Relaxed surfaces of IrPt15Ti16Ge16 (I-43m)

Miller indices refer to the conventional cell with roughly a = 11.9 Å. A slab's termination, or an adsorbate's site, needn't be the most stable one. Unless it was free, the lattice is the bulk crystal's, which may come from another functional.

A (111) slab (48 Ge, 3 Ir, 45 Pt and 48 Ti atoms), relaxed in r2SCAN with the first 48 atoms held:
144
Lattice="16.8193 0 0 8.4097 14.566 0 0 0 23.3375" pbc="T T F"
Ti 2.1 1.212 10.811
Ti 6.31 1.213 10.809
Ti 10.51 1.213 10.809
Ti 14.719 1.212 10.811
Ti 4.206 4.858 10.809
Ti 8.41 4.855 10.783
Ti 12.614 4.858 10.809
Ti 16.819 4.856 10.813
Ti 6.306 8.495 10.809
Ti 10.514 8.495 10.809
Ti 14.739 8.51 10.819
Ti 18.9 8.51 10.819
Ti 8.41 12.141 10.811
Ti 12.615 12.138 10.813
Ti 16.819 12.113 10.819
Ti 21.023 12.138 10.813
Pt 4.205 2.428 11.669
Pt 8.41 2.421 11.667
Pt 12.615 2.428 11.669
Pt 16.819 2.424 11.663
Pt 6.302 6.072 11.667
Pt 10.518 6.072 11.667
Pt 14.72 6.065 11.672
Pt 18.918 6.065 11.672
Pt 8.41 9.711 11.669
Pt 12.612 9.716 11.672
Ir 16.819 9.711 11.669
Pt 21.026 9.716 11.672
Pt 10.509 13.354 11.663
Pt 14.711 13.351 11.672
Pt 18.927 13.351 11.672
Pt 23.13 13.354 11.663
Ge 4.2 -0.001 12.53
Ge 12.619 -0.001 12.53
Ge 2.099 3.638 12.53
Ge 6.31 3.643 12.523
Ge 10.509 3.643 12.523
Ge 14.72 3.638 12.53
Ge 8.41 7.279 12.523
Ge 12.619 7.286 12.525
Ge 16.819 7.309 12.518
Ge 21.02 7.286 12.525
Ge 6.309 10.929 12.53
Ge 10.511 10.929 12.53
Ge 14.739 10.912 12.518
Ge 18.9 10.912 12.518
Ge 16.819 14.561 12.525
Ge 0 0 12.554
Ti 0 0 7.53
Ti 4.204 -0.001 7.534
Ti 8.41 0.001 7.534
Ti 12.615 -0.001 7.534
Ti 2.101 3.642 7.534
Ti 14.718 3.642 7.534
Ti 6.328 3.654 7.538
Ti 10.491 3.654 7.538
Ti 4.205 7.283 7.534
Ti 8.41 7.259 7.538
Ti 12.614 7.283 7.534
Ti 16.819 7.287 7.535
Ti 6.307 10.925 7.534
Ti 10.513 10.925 7.534
Ti 14.721 10.922 7.535
Ti 18.918 10.922 7.535
Pt 2.101 1.213 8.204
Pt 6.308 1.212 8.213
Pt 10.511 1.212 8.213
Pt 14.718 1.213 8.204
Pt 4.204 4.857 8.213
Pt 12.616 4.857 8.213
Pt 16.819 4.855 8.208
Pt 6.305 8.497 8.213
Pt 10.514 8.497 8.213
Pt 14.719 8.498 8.204
Pt 18.92 8.498 8.204
Pt 8.41 12.139 8.204
Pt 12.614 12.138 8.208
Pt 16.819 12.136 8.204
Pt 21.024 12.138 8.208
Ir 8.41 4.855 8.272
Ge 4.205 2.428 9.075
Ge 8.41 2.439 9.065
Ge 12.614 2.428 9.075
Ge 16.819 2.428 9.076
Ge 6.317 6.064 9.065
Ge 10.502 6.064 9.065
Ge 14.718 6.073 9.08
Ge 18.921 6.073 9.08
Ge 8.41 9.71 9.075
Ge 12.618 9.709 9.08
Ge 16.819 9.711 9.112
Ge 21.021 9.709 9.08
Ge 14.72 13.35 9.08
Ge 18.919 13.35 9.08
Ge 10.512 13.352 9.076
Ge 23.126 13.352 9.076
Ti 4.199 2.424 14.292
Ti 8.41 2.426 14.287
Ti 12.621 2.424 14.292
Ti 16.819 2.411 14.285
Ti 6.306 6.07 14.287
Ti 10.514 6.07 14.287
Ti 14.722 6.071 14.288
Ti 18.917 6.071 14.288
Ti 8.41 9.718 14.292
Ti 12.618 9.714 14.288
Ti 16.819 9.711 14.255
Ti 21.02 9.714 14.288
Ti 14.716 13.347 14.288
Ti 18.923 13.347 14.288
Ti 10.498 13.36 14.285
Ti 23.141 13.36 14.285
Ir 0 0 15.063
Pt 4.209 0.001 15.068
Pt 8.41 -0.001 15.067
Pt 12.61 0.001 15.068
Pt 2.105 3.645 15.068
Pt 6.308 3.642 15.065
Pt 10.512 3.642 15.065
Pt 14.714 3.645 15.068
Pt 4.204 7.283 15.067
Pt 8.41 7.283 15.065
Pt 12.615 7.283 15.067
Pt 16.819 7.282 15.071
Pt 6.306 10.92 15.068
Pt 10.514 10.92 15.068
Pt 14.716 10.925 15.071
Pt 18.923 10.925 15.071
Ge 2.069 1.195 15.678
Ge 6.306 1.213 15.681
Ge 10.514 1.213 15.681
Ge 14.75 1.195 15.678
Ge 16.819 4.847 15.685
Ge 4.204 4.854 15.681
Ge 8.41 4.855 15.677
Ge 12.616 4.854 15.681
Ge 6.308 8.499 15.681
Ge 10.512 8.499 15.681
Ge 14.719 8.498 15.685
Ge 18.92 8.498 15.685
Ge 12.608 12.142 15.685
Ge 16.819 12.136 15.685
Ge 21.031 12.142 15.685
Ge 8.41 12.177 15.678

A (100) slab (32 Ge, 2 Ir, 30 Pt and 32 Ti atoms), relaxed in r2SCAN:
96
Lattice="11.8931 0 0 0 11.8931 0 0 0 26.5902" pbc="T T F"
Pt 8.793 0.046 7.644
Pt 11.847 3.1 7.644
Pt 0.046 8.793 7.644
Pt 3.1 11.847 7.644
Ge 1.535 1.535 8.75
Ge 10.358 10.358 8.75
Ge 7.281 1.647 8.776
Ge 4.492 4.492 8.806
Ge 10.246 4.612 8.776
Ge 1.647 7.281 8.776
Ge 7.401 7.401 8.806
Ge 4.612 10.246 8.776
Ti 10.374 1.519 8.892
Ti 4.609 1.661 8.86
Ti 7.352 4.541 8.899
Ti 1.661 4.609 8.86
Ti 10.232 7.284 8.86
Ti 4.541 7.352 8.899
Ti 7.284 10.232 8.86
Ti 1.519 10.374 8.892
Pt 0 0 10.28
Pt 8.885 3.009 10.337
Pt 3.009 8.885 10.337
Pt 5.947 0 10.351
Pt 2.993 2.993 10.353
Pt 0 5.947 10.351
Ir 5.947 5.947 10.396
Pt 8.9 8.9 10.353
Ti 1.498 1.498 11.76
Ge 4.474 1.501 11.812
Ti 7.422 1.496 11.804
Ge 10.398 1.495 11.788
Ge 1.501 4.474 11.812
Ti 4.485 4.485 11.843
Ge 7.415 4.478 11.84
Ti 10.397 4.471 11.804
Ti 1.496 7.422 11.804
Ge 4.478 7.415 11.84
Ti 7.409 7.409 11.843
Ge 10.392 7.419 11.812
Ge 1.495 10.398 11.788
Ti 4.471 10.397 11.804
Ge 7.419 10.392 11.812
Ti 10.395 10.395 11.76
Pt 2.976 0.01 13.262
Pt 0.01 2.976 13.262
Pt 5.957 2.971 13.328
Pt 8.922 5.936 13.328
Pt 2.971 5.957 13.328
Pt 5.936 8.922 13.328
Pt 11.883 8.917 13.262
Pt 8.917 11.883 13.262
Ge 1.468 1.468 14.75
Ti 10.431 1.462 14.747
Ti 1.462 10.431 14.747
Ge 10.425 10.425 14.75
Ti 4.451 1.475 14.786
Ge 7.447 1.472 14.778
Ti 7.444 4.449 14.831
Ge 10.421 4.446 14.778
Ti 1.475 4.451 14.786
Ge 4.451 4.451 14.802
Ge 1.472 7.447 14.778
Ti 4.449 7.444 14.831
Ge 7.442 7.442 14.802
Ti 10.418 7.442 14.786
Ge 4.446 10.421 14.778
Ti 7.442 10.418 14.786
Ir 0 0 16.194
Pt 5.947 0 16.239
Pt 8.939 2.954 16.237
Pt 0 5.947 16.239
Pt 2.954 8.939 16.237
Pt 2.938 2.938 16.254
Pt 5.947 5.947 16.311
Pt 8.955 8.955 16.254
Ti 7.608 1.338 17.73
Ti 1.405 1.405 17.691
Ti 10.556 4.285 17.73
Ti 4.427 4.427 17.698
Ti 7.466 7.466 17.698
Ti 1.338 7.608 17.73
Ti 10.488 10.488 17.691
Ti 4.285 10.556 17.73
Ge 4.3 1.335 17.814
Ge 10.438 1.455 17.784
Ge 1.335 4.3 17.814
Ge 7.482 4.411 17.84
Ge 4.411 7.482 17.84
Ge 10.558 7.594 17.814
Ge 1.455 10.438 17.784
Ge 7.594 10.558 17.814
Pt 5.9 2.846 18.946
Pt 2.846 5.9 18.946
Pt 9.047 5.993 18.946
Pt 5.993 9.047 18.946

A (310) slab (48 Ge, 3 Ir, 45 Pt and 48 Ti atoms), relaxed in r2SCAN with the first 60 atoms held:
144
Lattice="11.8931 0 0 -5.9465 18.8046 0 0 0 25.9855" pbc="T T F"
Pt 5.94 -0.002 11.113
Pt 11.887 0.002 11.111
Ge 1.492 4.701 11.111
Ti 4.476 4.691 11.092
Ge 7.417 4.691 11.092
Ti 10.404 4.702 11.114
Pt 0 9.402 11.112
Pt 5.947 9.402 11.112
Ti -1.489 14.103 11.111
Ge 1.492 14.104 11.114
Ti 4.476 14.113 11.132
Ge 7.417 14.113 11.132
Ge 4.461 7.517 12.05
Pt -2.972 12.224 12.046
Pt 2.972 2.814 12.052
Pt 8.921 2.826 12.056
Ge -1.486 7.521 12.058
Ti 1.488 7.52 12.054
Ti 7.434 7.519 12.053
Pt 2.972 12.22 12.058
Ti -4.476 16.904 12.062
Ge -1.492 16.923 12.053
Ti 1.489 16.926 12.052
Ge 4.476 16.904 12.062
Ge 1.486 0.935 12.992
Ti 4.459 0.94 12.99
Ge 7.432 0.943 12.988
Ti 10.405 0.938 12.991
Pt 0.006 5.64 12.991
Pt 5.953 5.642 12.995
Ti -1.488 10.343 12.995
Ge 1.486 10.34 12.998
Ti 4.459 10.344 12.995
Ge 7.432 10.348 12.994
Pt 0 15.044 12.993
Ir 5.947 15.044 12.993
Ti 1.488 3.764 13.933
Ge 4.461 3.762 13.928
Ti 7.434 3.763 13.931
Ge 10.407 3.766 13.936
Pt 2.975 8.457 13.93
Pt 8.918 8.468 13.934
Ge -1.492 13.164 13.932
Ti 1.489 13.162 13.934
Ge 4.476 13.183 13.923
Ti 7.417 13.183 13.923
Pt -2.972 17.864 13.939
Pt 2.972 17.868 13.928
Pt 0 1.88 14.873
Pt 5.947 1.88 14.873
Ti -1.471 6.592 14.893
Ge 1.471 6.592 14.893
Ti 4.457 6.581 14.872
Ge 7.439 6.582 14.874
Pt -0.006 11.285 14.872
Pt 5.94 11.281 14.874
Ge -4.476 15.974 14.853
Ti -1.489 15.985 14.875
Ge 1.492 15.983 14.872
Ti 4.476 15.974 14.853
Ge 1.428 2.953 7.362
Ti 10.329 3.085 7.436
Ge 7.721 3.089 7.569
Pt -0.018 7.345 7.589
Pt 0.026 16.898 7.587
Ti 4.002 3.27 7.675
Ge -1.63 5.587 8.225
Ti 1.662 5.486 8.318
Ti 7.376 5.668 8.321
Ge 4.48 5.759 8.275
Ge -1.415 15.023 8.306
Ge 4.396 15.108 8.254
Pt 2.944 1.011 8.391
Pt 9.032 1.011 8.389
Ti 1.636 15.082 8.358
Pt -3.002 10.207 8.475
Pt 3.038 10.253 8.455
Ti -4.872 15.404 8.495
Ge 7.3 8.367 9.095
Ge -4.519 17.898 9.143
Ir 5.942 3.794 9.215
Ti 4.586 8.344 9.203
Ge 1.509 8.445 9.167
Ti 4.566 17.77 9.193
Ge 1.587 17.964 9.193
Pt -0.034 3.79 9.313
Ti -1.503 8.427 9.284
Pt 0.088 13.223 9.303
Pt 5.949 13.224 9.313
Ti -1.548 17.855 9.268
Ti 7.41 1.893 10.146
Ge -1.435 11.347 10.083
Ge 4.525 11.313 10.133
Ti 1.484 1.884 10.168
Ge 4.511 1.906 10.151
Ge 10.44 1.876 10.196
Pt 2.972 6.595 10.215
Pt 8.895 6.581 10.199
Ti 1.51 11.259 10.181
Ti 7.431 11.261 10.184
Pt -3.002 15.972 10.154
Pt 2.953 16.019 10.231
Ti 1.517 0.035 15.805
Ti 7.425 0.009 15.803
Pt 2.949 4.705 15.786
Pt 8.919 4.685 15.772
Ge -1.43 9.39 15.838
Ti 1.458 9.386 15.838
Ge 4.484 9.396 15.788
Ti 7.438 9.405 15.823
Pt -2.99 14.087 15.755
Pt 2.935 14.095 15.825
Ge 4.544 18.74 15.846
Ge -1.443 18.763 15.907
Ti 4.45 2.868 16.704
Pt 5.919 7.502 16.677
Ti 4.417 12.23 16.717
Pt 0.016 16.841 16.668
Pt 6.032 16.872 16.69
Ge 7.462 2.827 16.823
Ti 10.531 2.927 16.782
Ir -0.016 7.482 16.76
Ge 7.505 12.17 16.784
Ti -1.396 12.316 16.786
Ge 1.351 2.924 16.889
Ge 1.446 12.149 16.854
Pt 8.991 1.003 17.509
Pt 2.948 1.097 17.528
Ti 1.103 14.664 17.509
Pt -2.956 10.28 17.604
Pt 3.034 10.262 17.591
Ti -4.324 15.018 17.623
Ge -1.466 5.515 17.715
Ti 1.431 5.626 17.669
Ti 7.614 5.798 17.665
Ge -1.535 14.968 17.727
Ge 4.498 15.079 17.683
Ge 4.322 5.702 17.756
Ti -1.911 8.009 18.33
Pt 5.937 3.943 18.398
Ge 1.741 8.185 18.433
Pt 5.952 13.22 18.418
Ti 4.346 8.196 18.535
Ge 7.407 8.343 18.6

A (110) slab (32 Ge, 2 Ir, 30 Pt and 32 Ti atoms), relaxed in r2SCAN with the first 48 atoms held:
96
Lattice="10.2997 0 0 -3.4332 9.7107 0 0 0 29.4268" pbc="T T F"
Ti 2.584 3.654 11.538
Ge 4.282 6.056 11.538
Ge 0.861 1.218 11.559
Pt 3.437 1.21 11.557
Ti 6.007 1.213 11.558
Pt -0.005 3.643 11.557
Ge 7.721 3.643 11.557
Ti -0.858 6.068 11.558
Pt 6.865 6.072 11.566
Ge 0.861 8.493 11.557
Pt 3.437 8.496 11.566
Ti 6.007 8.495 11.562
Pt 0.004 0.005 13.661
Ti 2.574 0.002 13.664
Ti -0.856 2.427 13.664
Ge 4.29 2.43 13.658
Pt 6.866 2.428 13.663
Ge 0.861 4.854 13.658
Pt 3.437 4.86 13.665
Ti 6.007 4.858 13.662
Pt 0 7.283 13.663
Ti 2.578 7.282 13.662
Ge 7.723 7.286 13.667
Ge 4.295 9.71 13.667
Ge 0.849 1.201 15.787
Pt 3.431 1.217 15.76
Ti 6.008 1.212 15.768
Pt 0.004 3.641 15.76
Ti 2.574 3.64 15.764
Ge 7.728 3.638 15.768
Ti -0.86 6.069 15.768
Ge 4.295 6.074 15.766
Pt 6.87 6.065 15.768
Ge 0.854 8.499 15.768
Pt 3.428 8.499 15.768
Ti 6.017 8.51 15.787
Ir 0 0 17.868
Ti 2.548 0 17.868
Ge 7.752 0 17.868
Ti -0.849 2.402 17.868
Ge 4.287 2.424 17.868
Pt 6.861 2.424 17.868
Ge 0.856 4.85 17.868
Pt 3.433 4.855 17.868
Ti 6.011 4.856 17.868
Ge -2.584 7.309 17.868
Pt -0.002 7.277 17.868
Ti 2.575 7.286 17.868
Ge 0.846 1.197 7.297
Ge 7.715 3.652 7.282
Ge 0.872 8.491 7.282
Ti 6.032 1.263 7.391
Ti -0.82 6.108 7.391
Ti 6.066 8.579 7.387
Pt 3.451 1.216 7.477
Ti 2.554 3.612 7.451
Pt -0.004 3.659 7.477
Pt 6.923 6.119 7.472
Ge 4.391 6.21 7.494
Pt 3.462 8.566 7.472
Ti 9.433 2.424 9.441
Ir 3.42 4.837 9.417
Ti 5.989 4.841 9.434
Ti 2.568 7.261 9.434
Ti -0.859 9.702 9.441
Ge 7.739 0.02 9.486
Pt 6.851 2.405 9.463
Ge 4.296 2.468 9.478
Ge 0.895 4.873 9.478
Ge -2.561 7.303 9.486
Pt -0.016 7.261 9.463
Pt 6.856 9.695 9.474
Ge 0.858 1.213 19.923
Ge 7.741 3.655 19.945
Ge 4.307 6.09 19.949
Ge 0.866 8.516 19.945
Pt 3.416 1.198 19.974
Ti 6.003 1.205 19.989
Pt -0.01 3.62 19.974
Ti 2.567 3.631 19.993
Pt 6.856 6.046 19.964
Ti -0.865 6.061 19.989
Pt 3.415 8.479 19.964
Ti 6.013 8.504 19.967
Pt 0.024 0.034 21.962
Ti 2.596 0.036 22.028
Ti -0.831 2.459 22.028
Pt 6.889 2.462 21.955
Pt 3.458 4.891 21.955
Ti 6.035 4.892 22.028
Pt 0.025 7.316 21.955
Ti 2.601 7.321 22.028
Ge 7.738 0.019 22.112
Ge 4.305 2.448 22.118
Ge 0.873 4.874 22.118
Ge -2.562 7.302 22.112

A (210) slab (64 Ge, 4 Ir, 60 Pt and 64 Ti atoms), relaxed in r2SCAN with the first 72 atoms held:
192
Lattice="11.8931 0 0 0 26.5937 0 0 0 24.6838" pbc="T T F"
Pt 2.972 5.323 10.676
Pt 8.921 5.317 10.687
Pt 0.006 11.968 10.683
Pt 5.953 11.967 10.679
Pt 2.975 18.617 10.675
Pt 8.918 18.612 10.686
Pt 5.94 25.262 10.682
Pt 11.887 25.266 10.681
Ge 1.492 3.324 11.345
Ti 4.476 3.317 11.325
Ge 7.417 3.317 11.325
Ti 10.404 3.325 11.348
Ti 1.488 9.975 11.344
Ge 4.461 9.977 11.349
Ti 7.434 9.975 11.346
Ge 10.407 9.974 11.341
Ge 1.486 16.626 11.348
Ti 4.459 16.621 11.349
Ti 10.405 16.623 11.348
Ge 4.455 23.268 11.347
Ti 7.436 23.271 11.346
Ge 7.432 16.618 11.35
Ti 1.471 23.248 11.353
Ge 10.422 23.248 11.353
Pt 2.972 1.323 12.009
Pt 8.921 1.335 12.015
Pt 0 7.978 12.011
Pt 5.947 7.978 12.011
Pt 2.972 14.633 12.012
Pt 8.921 14.622 12.007
Ir 0 21.275 12.011
Pt 5.947 21.275 12.011
Ti 1.488 5.982 12.677
Ge 4.461 5.979 12.673
Ti 7.434 5.981 12.676
Ge 10.407 5.982 12.681
Ge 1.492 12.632 12.677
Ti 4.476 12.639 12.697
Ge 7.417 12.639 12.697
Ti 10.404 12.632 12.674
Ti 1.471 19.301 12.669
Ge 4.455 19.282 12.675
Ti 7.436 19.279 12.676
Ge 10.422 19.302 12.669
Ge 1.486 25.924 12.674
Ti 4.459 25.929 12.673
Ge 7.432 25.932 12.671
Ti 10.405 25.927 12.674
Pt 0.006 3.988 13.339
Pt 5.953 3.99 13.343
Pt 2.972 10.633 13.346
Pt 8.921 10.639 13.334
Pt 5.94 17.288 13.34
Pt 11.887 17.284 13.341
Pt 2.975 23.933 13.347
Pt 8.918 23.938 13.336
Ti 1.488 1.997 14.006
Ge 4.461 1.996 14
Ti 7.434 1.997 14.004
Ge 10.407 1.999 14.009
Ge 1.486 8.64 14.01
Ti 4.459 8.645 14.008
Ge 7.432 8.648 14.007
Ti 10.405 8.643 14.008
Ti 1.489 15.293 14.005
Ge 4.476 15.27 14.012
Ti 7.417 15.27 14.012
Ge 10.401 15.29 14.006
Ge 1.471 21.933 13.984
Ti 4.457 21.94 14.007
Ge 7.439 21.939 14.004
Ti 10.422 21.933 13.984
Ge 1.422 2.099 7.391
Ge 10.36 8.742 7.387
Ge 1.439 15.4 7.384
Ge 4.436 22.061 7.398
Ti 10.315 2.268 7.516
Ge 4.679 8.821 7.51
Ti 7.288 8.965 7.524
Ge 7.674 15.447 7.531
Ti 10.272 15.596 7.523
Ge 10.627 22.079 7.53
Ti 1.328 22.221 7.533
Ge 7.687 2.155 7.588
Ti 1.04 8.991 7.643
Ti 4.008 15.655 7.65
Ti 7.002 22.321 7.646
Ti 4.019 2.376 7.703
Pt 2.967 0.027 8.134
Pt 9.01 0.043 8.131
Pt 6.015 6.731 8.127
Pt 11.887 6.668 8.132
Pt 2.971 13.335 8.124
Pt 9.003 13.337 8.134
Pt 0.076 19.973 8.133
Pt 5.952 19.992 8.121
Ti 7.495 4.603 8.642
Ge 4.471 4.743 8.636
Ge 10.395 4.662 8.606
Ge 1.455 11.356 8.606
Ge 7.441 11.361 8.605
Ge 4.44 18.009 8.613
Ge 10.406 18.002 8.604
Ti 10.519 24.52 8.64
Ge 1.466 24.617 8.601
Ge 7.431 24.688 8.616
Ti 1.575 4.548 8.66
Ti 4.541 11.229 8.653
Ti 10.502 11.216 8.654
Ti 1.574 17.867 8.661
Ti 7.525 17.874 8.652
Ti 4.529 24.506 8.675
Ir 5.94 2.688 9.318
Pt 11.877 2.669 9.443
Pt 2.947 9.323 9.359
Pt 8.898 9.332 9.423
Pt 5.929 15.969 9.354
Pt 11.87 15.977 9.427
Pt 2.951 22.613 9.422
Pt 8.898 22.629 9.356
Ti 1.498 0.651 10.007
Ge 4.517 0.684 9.99
Ti 7.419 0.672 9.988
Ge 10.445 0.657 10.036
Ge 1.515 7.303 10.001
Ti 4.462 7.311 9.998
Ge 7.476 7.313 10.03
Ti 10.409 7.306 10.005
Ti 7.442 13.943 9.997
Ti 1.495 13.966 10.008
Ge 4.493 13.955 10.007
Ge 10.45 13.955 10.027
Ti 4.463 20.607 10.006
Ge 7.473 20.607 10.001
Ti 10.431 20.602 10.022
Ge 1.503 20.609 10.056
Pt 5.916 -0.002 14.634
Pt 11.865 0.002 14.636
Pt 2.945 6.642 14.637
Pt 8.895 6.656 14.649
Pt 11.866 13.296 14.636
Pt 2.947 19.947 14.641
Pt 8.888 19.936 14.634
Ir 5.911 13.291 14.655
Ti 4.446 4.682 15.3
Ti 10.433 4.698 15.33
Ti 1.477 11.331 15.302
Ti 7.392 11.339 15.291
Ti 4.445 17.978 15.295
Ti 10.395 17.983 15.296
Ti 1.473 24.626 15.297
Ti 7.419 24.628 15.295
Ge 1.507 4.588 15.363
Ge 7.467 4.576 15.392
Ge 4.5 11.238 15.381
Ge 10.446 11.227 15.37
Ge 1.508 17.878 15.393
Ge 7.457 17.864 15.398
Ge 4.479 24.524 15.407
Ge 10.427 24.523 15.395
Pt 2.99 2.617 15.925
Pt 8.952 2.607 15.927
Pt 0.018 9.249 15.923
Pt 5.964 9.23 15.928
Pt 2.993 15.896 15.918
Pt 8.961 15.896 15.925
Pt 0.028 22.549 15.925
Pt 5.974 22.545 15.919
Ti 4.495 0.609 16.575
Ti 10.46 0.608 16.585
Ti 1.467 7.202 16.581
Ti 7.468 7.23 16.591
Ti 4.534 13.88 16.572
Ti 10.469 13.901 16.592
Ti 1.535 20.546 16.58
Ti 7.484 20.54 16.581
Ge 7.341 14.014 16.726
Ge 1.312 0.787 16.824
Ge 7.269 0.777 16.796
Ge 10.357 7.32 16.762
Ge 4.296 7.397 16.806
Ge 1.331 14.062 16.797
Ge 4.298 20.719 16.806
Ge 10.244 20.717 16.798
Ir 11.865 5.358 17.142
Pt 5.855 5.416 17.164
Pt 8.874 12.034 17.154
Pt 2.876 12.079 17.16
Pt 5.846 18.74 17.161
Pt 11.795 18.74 17.165
Pt 2.864 25.408 17.164
Pt 8.819 25.392 17.159

A (100) slab (32 Ge, 2 Ir, 30 Pt and 32 Ti atoms), relaxed in r2SCAN with the first 48 atoms held:
96
Lattice="11.8931 0 0 0 11.8931 0 0 0 25.1284" pbc="T T F"
Pt 8.918 0.006 10.331
Pt 5.94 2.972 10.328
Pt 11.887 2.975 10.331
Pt 2.972 5.94 10.328
Pt 8.921 5.953 10.328
Pt 0.006 8.918 10.331
Pt 5.953 8.921 10.328
Pt 2.975 11.887 10.331
Ge 1.486 1.486 11.811
Ti 4.459 1.489 11.815
Ge 7.432 1.492 11.817
Ti 10.405 1.488 11.814
Ti 1.489 4.459 11.815
Ge 4.476 4.476 11.832
Ti 7.417 4.476 11.832
Ge 10.401 4.461 11.817
Ge 1.492 7.432 11.817
Ti 4.476 7.417 11.832
Ge 7.417 7.417 11.832
Ti 10.404 7.434 11.815
Ti 1.488 10.405 11.814
Ge 4.461 10.401 11.817
Ti 7.434 10.404 11.815
Ge 10.407 10.407 11.811
Pt 0 0 13.303
Pt 5.947 0 13.303
Pt 2.972 2.972 13.297
Pt 8.921 2.972 13.309
Pt 0 5.947 13.303
Ir 5.947 5.947 13.303
Pt 2.972 8.921 13.309
Pt 8.921 8.921 13.297
Ti 1.488 1.488 14.792
Ge 4.461 1.492 14.788
Ti 7.434 1.489 14.791
Ge 10.407 1.486 14.795
Ge 1.492 4.461 14.788
Ti 4.476 4.476 14.774
Ge 7.417 4.476 14.774
Ti 10.404 4.459 14.791
Ti 1.489 7.434 14.791
Ge 4.476 7.417 14.774
Ti 7.417 7.417 14.774
Ge 10.401 7.432 14.788
Ge 1.486 10.407 14.795
Ti 4.459 10.404 14.791
Ge 7.432 10.401 14.788
Ti 10.405 10.405 14.792
Pt 5.947 0 7.539
Pt 2.963 2.963 7.539
Pt 8.933 2.96 7.532
Pt 0 5.947 7.539
Pt 5.947 5.947 7.537
Pt 2.96 8.933 7.532
Pt 8.93 8.93 7.539
Ir 0 0 7.554
Ge 4.451 1.483 8.79
Ge 10.419 1.474 8.79
Ge 1.483 4.451 8.79
Ge 7.439 4.454 8.787
Ge 4.454 7.439 8.787
Ge 10.41 7.442 8.79
Ge 1.474 10.419 8.79
Ge 7.442 10.41 8.79
Ti 1.44 1.44 8.863
Ti 7.435 1.491 8.881
Ti 4.458 4.458 8.882
Ti 10.402 4.458 8.881
Ti 1.491 7.435 8.881
Ti 7.435 7.435 8.882
Ti 4.458 10.402 8.881
Ti 10.453 10.453 8.863
Pt 2.985 0.018 16.253
Pt 0.018 2.985 16.253
Pt 5.939 2.957 16.253
Pt 2.957 5.939 16.253
Pt 8.936 5.954 16.253
Pt 5.954 8.936 16.253
Pt 11.875 8.908 16.253
Pt 8.908 11.875 16.253
Ti 10.914 0.979 17.534
Ti 6.934 4.959 17.53
Ti 4.959 6.934 17.53
Ti 0.979 10.914 17.534
Ge 7.107 1.156 17.69
Ge 10.737 4.786 17.69
Ge 1.156 7.107 17.69
Ge 4.786 10.737 17.69
Ti 4.442 1.51 17.784
Ge 1.606 1.606 17.847
Ge 4.345 4.345 17.836
Ti 1.51 4.442 17.784
Ge 7.548 7.548 17.836
Ti 10.383 7.451 17.784
Ge 10.287 10.287 17.847
Ti 7.451 10.383 17.784
